Relaxed crystal structures

Ni3ZnC (Pm-3m), relaxed in r2SCAN+rVV10:
{"group": "Pm-3m", "cell": {"a": 3.721}, "sites": [["Ni", "3c", 0, 0.5, 0.5], ["Zn", "1a", 0, 0, 0], ["C", "1b", 0.5, 0.5, 0.5]]}

BaCS3 (Pna21), relaxed in r2SCAN+rVV10:
{"group": "Pna2_1", "cell": {"a": 7.021, "b": 6.577, "c": 9.981}, "sites": [["Ba", "4a", 0.4303, 0.0358, 0], ["C", "4a", 0.1623, 0.0432, 0.3275], ["S", "4a", 0.0629, 0.0432, 0.4854], ["S", "4a", 0.189, 0.2639, 0.2398], ["S", "4a", 0.2565, 0.8215, 0.2661]]}

Ba3IrC (Pmmm), relaxed in r2SCAN+rVV10:
{"group": "Pmmm", "cell": {"a": 4.205, "b": 3.878, "c": 11.754}, "sites": [["C", "1a", 0, 0, 0], ["Ir", "1e", 0, 0.5, 0], ["Ba", "2s", 0.5, 0, 0.1622], ["Ba", "1g", 0, 0.5, 0.5]]}

Y3PbC (Pm-3m), relaxed in r2SCAN+rVV10:
{"group": "Pm-3m", "cell": {"a": 4.892}, "sites": [["Y", "3c", 0, 0.5, 0.5], ["Pb", "1a", 0, 0, 0], ["C", "1b", 0.5, 0.5, 0.5]]}

NaY3C (P-3m1), relaxed in r2SCAN+rVV10:
{"group": "P-3m1", "cell": {"a": 3.622, "c": 24.325}, "sites": [["Y", "2d", "1/3", "2/3", 0.059], ["Y", "2d", "2/3", "1/3", 0.19], ["C", "2d", "1/3", "2/3", 0.2464], ["Y", "2c", 0, 0, 0.3], ["Na", "2d", "1/3", "2/3", 0.4325]]}

NaLu3C (P-3m1), relaxed in r2SCAN+rVV10:
{"group": "P-3m1", "cell": {"a": 3.482, "c": 23.622}, "sites": [["Lu", "2d", "1/3", "2/3", 0.0578], ["Lu", "2d", "2/3", "1/3", 0.1847], ["C", "2d", "1/3", "2/3", 0.2418], ["Lu", "2c", 0, 0, 0.2947], ["Na", "2d", "1/3", "2/3", 0.43]]}

Ba3IrC (Immm), relaxed in r2SCAN+rVV10:
{"group": "Immm", "cell": {"a": 5.822, "b": 3.886, "c": 17.284}, "sites": [["C", "2a", 0, 0, 0], ["Ir", "2d", 0.5, 0, 0.5], ["Ba", "2b", 0, 0.5, 0.5], ["Ba", "4i", 0, 0, 0.159]]}

Ca3IrC (Immm), relaxed in r2SCAN+rVV10:
{"group": "Immm", "cell": {"a": 5.115, "b": 3.824, "c": 14.619}, "sites": [["C", "2a", 0, 0, 0], ["Ir", "2d", 0.5, 0, 0.5], ["Ca", "2b", 0, 0.5, 0.5], ["Ca", "4i", 0, 0, 0.1688]]}

Ba3IrC (Cmcm), relaxed in r2SCAN+rVV10:
{"group": "Cmcm", "cell": {"a": 4.231, "b": 24.04, "c": 7.735}, "sites": [["C", "4a", 0, 0, 0], ["Ir", "4c", 0, 0.0011, 0.25], ["Ba", "8f", 0, 0.4211, 0.0016], ["Ba", "4c", 0, 0.2425, 0.25]]}

Sr3IrC (Cmcm), relaxed in r2SCAN+rVV10:
{"group": "Cmcm", "cell": {"a": 4.044, "b": 22.426, "c": 7.692}, "sites": [["C", "4a", 0, 0, 0], ["Ir", "4c", 0, 0.0012, 0.25], ["Sr", "8f", 0, 0.4205, 0.0008], ["Sr", "4c", 0, 0.2413, 0.25]]}

Ca3OsC (Pmmm), relaxed in r2SCAN+rVV10:
{"group": "Pmmm", "cell": {"a": 3.821, "b": 3.894, "c": 8.701}, "sites": [["C", "1a", 0, 0, 0], ["Os", "1e", 0, 0.5, 0], ["Ca", "2s", 0.5, 0, 0.1858], ["Ca", "1g", 0, 0.5, 0.5]]}
